Relaxed structures: P-6m2 NbN(10-10) on Fm-3m NaH(100)

5 cells of NbN(10-10) on 4 of NaH(100), with [2-423] along [011]; the film is strained by +4.8% and +2.1% in the plane and −1.7% along its normal. The learned potential PET-MAD placed the film on the substrate, for up to three pairs of terminations. DFT then relaxed up to 6 Å on each side of the interface, with the rest of the substrate held and the rest of the film rigid, and the same atoms of each slab alone.

The interface (32 H, 25 N, 32 Na and 25 Nb atoms), relaxed in r2SCAN+rVV10:
114
Lattice="6.7302 0 0 0 6.7302 0 0 0 43.2" pbc="T T F"
H 3.363 0.004 6.633
H 6.728 0.004 6.633
H 3.363 3.369 6.633
H 6.728 3.369 6.633
Na 1.685 1.683 6.654
Na 5.05 1.683 6.654
Na 1.685 5.048 6.654
Na 5.05 5.048 6.654
Na 0.01 0.007 9.023
Na 3.375 0.007 9.023
H 1.685 1.69 9.029
H 5.051 1.69 9.029
Na 0.01 3.372 9.023
Na 3.375 3.372 9.023
H 1.685 5.055 9.029
H 5.051 5.055 9.029
H 0 0 11.397
H 3.365 0 11.397
Na 1.683 1.683 11.397
Na 5.048 1.683 11.397
H 0 3.365 11.397
H 3.365 3.365 11.397
Na 1.683 5.048 11.397
Na 5.048 5.048 11.397
Na 0 0 13.776
Na 3.365 0 13.776
H 1.683 1.683 13.776
H 5.048 1.683 13.776
Na 0 3.365 13.776
Na 3.365 3.365 13.776
H 1.683 5.048 13.776
H 5.048 5.048 13.776
H 0 0 16.156
H 3.365 0 16.156
Na 1.683 1.683 16.156
Na 5.048 1.683 16.156
H 0 3.365 16.156
H 3.365 3.365 16.156
Na 1.683 5.048 16.156
Na 5.048 5.048 16.156
Na 0 0 18.535
Na 3.365 0 18.535
H 1.683 1.683 18.535
H 5.048 1.683 18.535
Na 0 3.365 18.535
Na 3.365 3.365 18.535
H 1.683 5.048 18.535
H 5.048 5.048 18.535
Na 1.677 1.712 20.789
H 0.001 3.337 20.928
H 3.31 3.356 20.921
Na 5.025 5.073 20.917
H 0.049 0.067 20.989
H 3.312 0.069 20.967
Na 5.03 1.714 20.953
Na 1.674 5.046 20.951
H 5.006 5.166 23.116
H 4.964 1.851 23.23
H 1.575 4.892 23.203
Na 6.484 3.444 23.433
Na 0.11 6.603 23.434
Na 3.576 0.093 23.477
Na 3.304 3.516 23.463
H 1.907 1.392 24.453
N 3.99 0.611 26
N 6.628 2.065 26.008
N 2.67 3.421 25.992
N 1.219 6.069 26.035
N 5.337 4.7 26.065
Nb 1.934 1.358 26.36
Nb 5.962 0.002 26.641
Nb 4.652 2.7 26.609
Nb 0.593 4.07 26.638
Nb 3.298 5.378 26.642
N 5.308 1.356 28.351
N 1.263 2.73 28.351
N 3.965 4.038 28.362
N 6.66 5.396 28.372
N 2.638 6.706 28.364
Nb 0.616 0.688 29.165
Nb 3.281 2.023 29.159
Nb 5.988 3.372 29.178
Nb 1.949 4.719 29.181
Nb 4.635 6.066 29.183
N 3.968 0.681 30.855
N 6.66 2.027 30.855
N 2.622 3.373 30.855
N 5.314 4.719 30.855
N 1.276 6.065 30.855
Nb 5.983 0.008 31.69
Nb 1.945 1.354 31.69
Nb 4.637 2.7 31.69
Nb 0.599 4.046 31.69
Nb 3.291 5.392 31.69
N 2.617 0.008 33.355
N 5.309 1.354 33.355
N 1.271 2.7 33.355
N 3.964 4.046 33.355
N 6.656 5.393 33.355
Nb 0.599 0.68 34.21
Nb 3.291 2.026 34.21
Nb 5.983 3.372 34.21
Nb 1.945 4.718 34.21
Nb 4.637 6.064 34.21
N 3.962 0.68 35.918
N 6.654 2.026 35.918
N 2.616 3.372 35.918
N 5.308 4.718 35.918
N 1.27 6.064 35.918
Nb 5.983 0.009 36.626
Nb 1.945 1.355 36.626
Nb 4.637 2.701 36.626
Nb 0.599 4.047 36.626
Nb 3.291 5.393 36.626

The strained slab of P-6m2 NbN(10-10) alone (25 N and 25 Nb atoms), relaxed in r2SCAN+rVV10:
50
Lattice="6.7302 0 0 0 6.7302 0 0 0 24" pbc="T T F"
N 3.937 0.73 6.735
N 6.629 2.076 6.735
N 2.591 3.422 6.735
N 5.283 4.768 6.735
N 1.245 6.114 6.735
Nb 5.955 0.058 7.285
Nb 1.917 1.404 7.285
Nb 4.609 2.75 7.285
Nb 0.571 4.096 7.285
Nb 3.263 5.442 7.285
N 2.591 0.057 9.047
N 5.283 1.403 9.047
N 1.245 2.749 9.047
N 3.937 4.095 9.047
N 6.629 5.441 9.047
Nb 0.572 0.73 9.863
Nb 3.264 2.076 9.863
Nb 5.956 3.422 9.863
Nb 1.918 4.768 9.863
Nb 4.61 6.114 9.863
N 3.938 0.73 11.546
N 6.63 2.076 11.546
N 2.592 3.422 11.546
N 5.284 4.768 11.546
N 1.246 6.114 11.546
Nb 5.954 0.057 12.381
Nb 1.916 1.403 12.381
Nb 4.608 2.749 12.381
Nb 0.57 4.095 12.381
Nb 3.262 5.441 12.381
N 2.588 0.057 14.046
N 5.28 1.403 14.046
N 1.242 2.749 14.046
N 3.934 4.095 14.046
N 6.626 5.441 14.046
Nb 0.569 0.729 14.901
Nb 3.261 2.075 14.901
Nb 5.953 3.421 14.901
Nb 1.915 4.767 14.901
Nb 4.607 6.113 14.901
N 3.933 0.729 16.609
N 6.625 2.075 16.609
N 2.587 3.421 16.609
N 5.279 4.767 16.609
N 1.241 6.113 16.609
Nb 5.953 0.058 17.317
Nb 1.915 1.404 17.317
Nb 4.607 2.75 17.317
Nb 0.569 4.096 17.317
Nb 3.261 5.442 17.317
